Relaxed structures: Fm-3m Li2O(111) on Pm-3m KMgF3(100)

5 cells of Li2O(111) on 3 of KMgF3(100), with [1-21] along [011]; the film is strained by +3.8% and −0.1% in the plane and −0.7% along its normal. The learned potential PET-MAD placed the film on the substrate, for up to three pairs of terminations. DFT then relaxed up to 6 Å on each side of the interface, with the rest of the substrate held and the rest of the film rigid, and the same atoms of each slab alone.

The interface (45 F, 15 K, 70 Li, 15 Mg and 35 O atoms), relaxed in r2SCAN+rVV10:
180
Lattice="3.95 3.95 0 -7.9 3.95 0 0 0 50.4" pbc="T T F"
F -1.979 1.975 6.945
F 1.971 1.975 6.945
F -1.979 5.925 6.945
K -3.951 3.949 7.02
K -0.001 3.949 7.02
K 3.949 3.949 7.02
Mg -1.978 1.975 8.924
F -0.002 1.975 8.939
Mg 1.972 1.975 8.924
F -5.926 3.95 8.94
F -1.976 3.95 8.94
F 1.974 3.95 8.94
F -3.952 5.925 8.939
Mg -1.978 5.925 8.924
F -0.002 5.925 8.939
F -1.977 1.975 10.917
F 1.973 1.975 10.917
K -3.953 3.946 10.928
K -0.003 3.946 10.928
K 3.947 3.946 10.928
F -1.977 5.925 10.917
F -3.95 1.975 12.903
Mg -1.975 1.975 12.903
F 0 1.975 12.903
Mg 1.975 1.975 12.903
F -5.925 3.95 12.903
F -1.975 3.95 12.903
F 1.975 3.95 12.903
F -3.95 5.925 12.903
Mg -1.975 5.925 12.903
K 0 0 14.878
F -1.975 1.975 14.878
F 1.975 1.975 14.878
K -3.95 3.95 14.878
K 0 3.95 14.878
F -1.975 5.925 14.878
F -3.95 1.975 16.853
Mg -1.975 1.975 16.853
F 0 1.975 16.853
Mg 1.975 1.975 16.853
F -5.925 3.95 16.853
F -1.975 3.95 16.853
F 1.975 3.95 16.853
F -3.95 5.925 16.853
Mg -1.975 5.925 16.853
K 0 0 18.828
F -1.975 1.975 18.828
F 1.975 1.975 18.828
K -3.95 3.95 18.828
K 0 3.95 18.828
F -1.975 5.925 18.828
Mg -1.978 1.975 20.797
F 0 1.975 20.817
Mg 1.98 1.98 20.816
F -5.922 3.948 20.825
F -1.974 3.946 20.812
F 1.976 3.955 20.795
F -3.941 5.923 20.808
Mg -1.97 5.919 20.823
F -0.001 5.923 20.808
K -7.884 3.943 22.746
F -2.002 1.974 22.777
F 2.009 2.021 22.788
K -3.956 3.941 22.807
K -0.016 3.944 22.816
F -1.953 5.894 22.828
Mg -1.932 1.922 24.706
F 0.031 1.909 24.702
F 1.918 3.942 24.741
F -6.037 3.993 24.668
F -3.941 5.797 24.711
Mg -5.879 5.941 24.808
Mg -2.016 6 24.844
F -3.954 2.03 24.851
F -1.875 3.904 24.879
Li -7.246 4.512 26.296
Li -3.829 5.19 26.536
Li 1.526 3.905 26.608
Li -1.497 3.322 26.692
Li -0.398 6.094 26.709
O -5.788 5.871 26.964
O -2.457 6.516 27.027
O -1.069 1.189 27.202
O -3.316 3.537 27.392
O -0.139 4.342 27.41
Li 0.294 2.44 27.818
Li -5.243 3.975 27.759
Li -4.471 7.159 27.759
Li -2.748 1.719 28.021
Li -2.005 4.878 27.984
Li -5.757 5.841 29.144
Li -0.963 1.109 29.187
Li -3.392 3.541 29.244
Li -2.586 6.665 29.181
Li -0.164 4.278 29.256
O 0.344 2.41 29.841
O -5.251 4.034 29.814
O -4.42 7.159 29.77
O -2.816 1.649 29.915
O -2.062 4.844 29.896
Li -1.529 2.956 30.507
Li 1.649 3.742 30.497
Li -7.049 4.546 30.495
Li -3.91 5.35 30.495
Li -0.742 6.123 30.509
Li -2.852 1.638 31.81
Li 0.308 2.428 31.81
Li -5.222 4.008 31.81
Li -2.062 4.798 31.81
Li -4.432 7.168 31.81
O -1.535 2.955 32.464
O 1.625 3.745 32.464
O -7.065 4.535 32.464
O -3.905 5.325 32.464
O -0.745 6.115 32.464
Li -1.008 1.111 33.118
Li -3.378 3.481 33.118
Li -0.218 4.271 33.118
Li -5.748 5.851 33.118
Li -2.588 6.641 33.118
Li -1.535 2.955 34.426
Li 1.625 3.745 34.426
Li -7.065 4.535 34.426
Li -3.905 5.325 34.426
Li -0.745 6.115 34.426
O -1.008 1.111 35.08
O -3.378 3.481 35.08
O -0.218 4.271 35.08
O -5.748 5.851 35.08
O -2.588 6.641 35.08
Li -2.852 1.638 35.734
Li 0.308 2.428 35.734
Li -5.222 4.008 35.734
Li -2.062 4.798 35.734
Li -4.432 7.168 35.734
Li -1.008 1.111 37.042
Li -3.378 3.481 37.042
Li -0.218 4.271 37.042
Li -5.748 5.851 37.042
Li -2.588 6.641 37.042
O -2.852 1.638 37.696
O 0.308 2.428 37.696
O -5.222 4.008 37.696
O -2.062 4.798 37.696
O -4.432 7.168 37.696
Li -1.535 2.955 38.35
Li 1.625 3.745 38.35
Li -7.065 4.535 38.35
Li -3.905 5.325 38.35
Li -0.745 6.115 38.35
Li -2.859 1.627 39.645
Li 0.301 2.417 39.645
Li -5.229 3.998 39.645
Li -2.069 4.787 39.645
Li -4.439 7.157 39.645
O -1.541 2.943 40.288
O 1.619 3.733 40.288
O -7.071 4.523 40.288
O -3.911 5.313 40.288
O -0.751 6.103 40.288
Li -1.024 1.093 40.936
Li -3.394 3.463 40.936
Li -0.234 4.253 40.936
Li -5.764 5.833 40.936
Li -2.604 6.623 40.936
Li -1.555 2.932 42.235
Li 1.605 3.722 42.235
Li -7.085 4.512 42.235
Li -3.925 5.302 42.235
Li -0.765 6.092 42.235
O -1.032 1.083 42.888
O -3.402 3.453 42.888
O -0.242 4.243 42.888
O -5.772 5.823 42.888
O -2.612 6.613 42.888
Li -2.889 1.598 43.502
Li 0.271 2.388 43.502
Li -5.259 3.968 43.502
Li -2.099 4.758 43.502
Li -4.469 7.128 43.502

The strained slab of Fm-3m Li2O(111) alone (70 Li and 35 O atoms), relaxed in r2SCAN+rVV10:
105
Lattice="3.95 3.95 0 -7.9 3.95 0 0 0 30.24" pbc="T T F"
Li -1.488 2.991 6.698
Li 1.672 3.781 6.698
Li -7.018 4.571 6.698
Li -3.858 5.361 6.698
Li -0.698 6.151 6.698
O -0.97 1.135 7.312
O -3.34 3.505 7.312
O -0.18 4.295 7.312
O -5.71 5.875 7.312
O -2.55 6.665 7.312
Li -2.819 1.66 7.965
Li 0.341 2.45 7.965
Li -5.189 4.03 7.965
Li -2.029 4.82 7.965
Li -4.399 7.19 7.965
Li -0.984 1.125 9.263
Li -3.354 3.495 9.263
Li -0.194 4.285 9.263
Li -5.724 5.865 9.263
Li -2.564 6.655 9.263
O -2.83 1.647 9.912
O 0.33 2.437 9.912
O -5.2 4.017 9.912
O -2.04 4.807 9.912
O -4.41 7.177 9.912
Li -1.517 2.963 10.555
Li 1.643 3.753 10.555
Li -7.047 4.543 10.555
Li -3.887 5.333 10.555
Li -0.727 6.123 10.555
Li -2.842 1.638 11.85
Li 0.318 2.428 11.85
Li -5.212 4.008 11.85
Li -2.052 4.798 11.85
Li -4.422 7.168 11.85
O -1.526 2.954 12.504
O 1.634 3.744 12.504
O -7.056 4.534 12.504
O -3.896 5.324 12.504
O -0.736 6.114 12.504
Li -0.999 1.111 13.158
Li -3.369 3.481 13.158
Li -0.209 4.271 13.158
Li -5.739 5.851 13.158
Li -2.579 6.641 13.158
Li -1.526 2.954 14.466
Li 1.634 3.744 14.466
Li -7.056 4.534 14.466
Li -3.896 5.324 14.466
Li -0.736 6.114 14.466
O -0.999 1.111 15.12
O -3.369 3.481 15.12
O -0.209 4.271 15.12
O -5.739 5.851 15.12
O -2.579 6.641 15.12
Li -2.842 1.638 15.774
Li 0.318 2.428 15.774
Li -5.212 4.008 15.774
Li -2.052 4.798 15.774
Li -4.422 7.168 15.774
Li -0.999 1.111 17.082
Li -3.369 3.481 17.082
Li -0.209 4.271 17.082
Li -5.739 5.851 17.082
Li -2.579 6.641 17.082
O -2.842 1.638 17.737
O 0.318 2.428 17.737
O -5.212 4.008 17.737
O -2.052 4.798 17.737
O -4.422 7.168 17.737
Li -1.526 2.954 18.39
Li 1.634 3.744 18.39
Li -7.056 4.534 18.39
Li -3.896 5.324 18.39
Li -0.736 6.114 18.39
Li -2.85 1.627 19.685
Li 0.31 2.417 19.685
Li -5.22 3.997 19.685
Li -2.06 4.787 19.685
Li -4.43 7.157 19.685
O -1.531 2.942 20.328
O 1.629 3.732 20.328
O -7.061 4.522 20.328
O -3.901 5.312 20.328
O -0.741 6.102 20.328
Li -1.014 1.093 20.977
Li -3.384 3.463 20.977
Li -0.224 4.253 20.977
Li -5.754 5.833 20.977
Li -2.594 6.623 20.977
Li -1.545 2.932 22.275
Li 1.615 3.722 22.275
Li -7.075 4.512 22.275
Li -3.915 5.302 22.275
Li -0.755 6.092 22.275
O -1.023 1.082 22.929
O -3.393 3.452 22.929
O -0.233 4.242 22.929
O -5.763 5.822 22.929
O -2.603 6.612 22.929
Li -2.879 1.598 23.542
Li 0.281 2.388 23.542
Li -5.249 3.968 23.542
Li -2.089 4.758 23.542
Li -4.459 7.128 23.542

The interface (45 F, 15 K, 70 Li, 15 Mg and 35 O atoms), relaxed in r2SCAN+rVV10:
180
Lattice="3.95 3.95 0 -7.9 3.95 0 0 0 50.4" pbc="T T F"
F -0.003 1.976 6.779
F -5.934 3.95 6.779
F -1.984 3.949 6.779
F 1.966 3.95 6.779
F -3.953 5.926 6.779
F -0.003 5.926 6.779
Mg -1.979 1.976 6.888
Mg 1.971 1.976 6.888
Mg -1.979 5.926 6.888
F -1.976 1.975 8.827
F 1.974 1.975 8.827
K -3.953 3.949 8.773
K -0.003 3.949 8.773
K 3.947 3.949 8.773
F -1.976 5.925 8.827
Mg -1.974 1.976 10.808
F -0.002 1.974 10.8
Mg 1.976 1.976 10.808
F -5.929 3.95 10.801
F -1.979 3.95 10.801
F 1.971 3.95 10.801
F -3.952 5.925 10.8
Mg -1.974 5.926 10.808
F -0.002 5.925 10.8
K 0 0 12.789
F -1.975 1.975 12.789
F 1.975 1.975 12.789
K -3.95 3.95 12.789
K 0 3.95 12.789
F -1.975 5.925 12.789
F -3.95 1.975 14.764
Mg -1.975 1.975 14.764
F 0 1.975 14.764
Mg 1.975 1.975 14.764
F -5.925 3.95 14.764
F -1.975 3.95 14.764
F 1.975 3.95 14.764
F -3.95 5.925 14.764
Mg -1.975 5.925 14.764
K 0 0 16.739
F -1.975 1.975 16.739
F 1.975 1.975 16.739
K -3.95 3.95 16.739
K 0 3.95 16.739
F -1.975 5.925 16.739
F -3.95 1.975 18.714
Mg -1.975 1.975 18.714
F 0 1.975 18.714
Mg 1.975 1.975 18.714
F -5.925 3.95 18.714
F -1.975 3.95 18.714
F 1.975 3.95 18.714
F -3.95 5.925 18.714
Mg -1.975 5.925 18.714
F -1.974 1.976 20.681
K -0.002 3.948 20.682
K -3.955 3.953 20.691
F -5.911 5.904 20.704
F -1.995 5.939 20.704
K -3.947 7.895 20.691
F -3.952 1.976 22.627
F -0.007 1.966 22.645
F -1.984 3.942 22.644
F 1.976 3.948 22.627
Mg -1.982 1.968 22.66
Mg 1.968 1.978 22.704
F -5.927 3.949 22.729
F -3.951 5.923 22.729
Mg -1.972 5.917 22.704
K -0.053 0.039 24.6
F -1.998 1.953 24.627
K -3.912 3.896 24.598
K -0.018 3.932 24.573
F 1.889 2.079 24.681
F -1.871 5.836 24.681
Li -1.976 1.983 26.542
Li 1.483 2.513 26.545
Li -1.435 5.421 26.551
Li -4.426 4.342 27.132
Li -3.559 7.425 27.134
O -3.895 2.517 27.344
O -0.702 3.257 27.279
O 2.516 4.005 27.343
O -6.216 4.782 27.507
O -3.12 5.634 27.509
Li 0.587 4.536 27.859
Li -0.172 1.512 27.994
Li -2.444 3.781 27.999
Li -5.685 2.917 28.19
Li -4.983 6.165 28.192
Li -3.79 2.418 29.327
Li -0.681 3.272 29.34
Li 2.418 4.112 29.327
Li -6.284 4.809 29.433
Li -3.092 5.569 29.434
O -0.196 1.416 30.011
O -2.536 3.756 30.012
O 0.615 4.566 29.991
O -5.72 2.959 30.061
O -4.943 6.132 30.061
Li -2.015 1.937 30.682
Li 1.132 2.731 30.675
Li -4.409 4.255 30.688
Li -1.222 5.084 30.676
Li -3.646 7.443 30.688
Li -0.198 1.384 31.988
Li -5.728 2.964 31.988
Li -2.568 3.754 31.988
Li 0.592 4.544 31.988
Li -4.938 6.124 31.988
O -2.041 1.911 32.642
O 1.119 2.701 32.642
O -4.411 4.281 32.642
O -1.251 5.071 32.642
O -3.621 7.441 32.642
Li -3.885 2.438 33.296
Li -0.725 3.228 33.296
Li 2.436 4.018 33.296
Li -6.255 4.808 33.296
Li -3.094 5.598 33.296
Li -2.041 1.911 34.604
Li 1.119 2.701 34.604
Li -4.411 4.281 34.604
Li -1.251 5.071 34.604
Li -3.621 7.441 34.604
O -3.885 2.438 35.258
O -0.725 3.228 35.258
O 2.436 4.018 35.258
O -6.255 4.808 35.258
O -3.094 5.598 35.258
Li -0.198 1.384 35.912
Li -5.728 2.964 35.912
Li -2.568 3.754 35.912
Li 0.592 4.544 35.912
Li -4.938 6.124 35.912
Li -3.885 2.438 37.22
Li -0.725 3.228 37.22
Li 2.436 4.018 37.22
Li -6.255 4.808 37.22
Li -3.094 5.598 37.22
O -0.198 1.384 37.874
O -5.728 2.964 37.874
O -2.568 3.754 37.874
O 0.592 4.544 37.874
O -4.938 6.124 37.874
Li -2.041 1.911 38.528
Li 1.119 2.701 38.528
Li -4.411 4.281 38.528
Li -1.251 5.071 38.528
Li -3.621 7.441 38.528
Li -0.206 1.374 39.823
Li -5.736 2.954 39.823
Li -2.576 3.744 39.823
Li 0.584 4.534 39.823
Li -4.946 6.114 39.823
O -2.047 1.899 40.466
O 1.113 2.689 40.466
O -4.417 4.269 40.466
O -1.257 5.059 40.466
O -3.627 7.429 40.466
Li -3.9 2.42 41.114
Li -0.74 3.209 41.114
Li 2.42 3.999 41.114
Li -6.27 4.79 41.114
Li -3.11 5.58 41.114
Li -2.061 1.889 42.413
Li 1.099 2.679 42.413
Li -4.431 4.258 42.413
Li -1.271 5.048 42.413
Li -3.641 7.418 42.413
O -3.908 2.409 43.066
O -0.748 3.199 43.066
O 2.412 3.989 43.066
O -6.278 4.779 43.066
O -3.118 5.569 43.066
Li -0.235 1.344 43.68
Li -5.765 2.925 43.68
Li -2.605 3.715 43.68
Li 0.555 4.505 43.68
Li -4.975 6.085 43.68
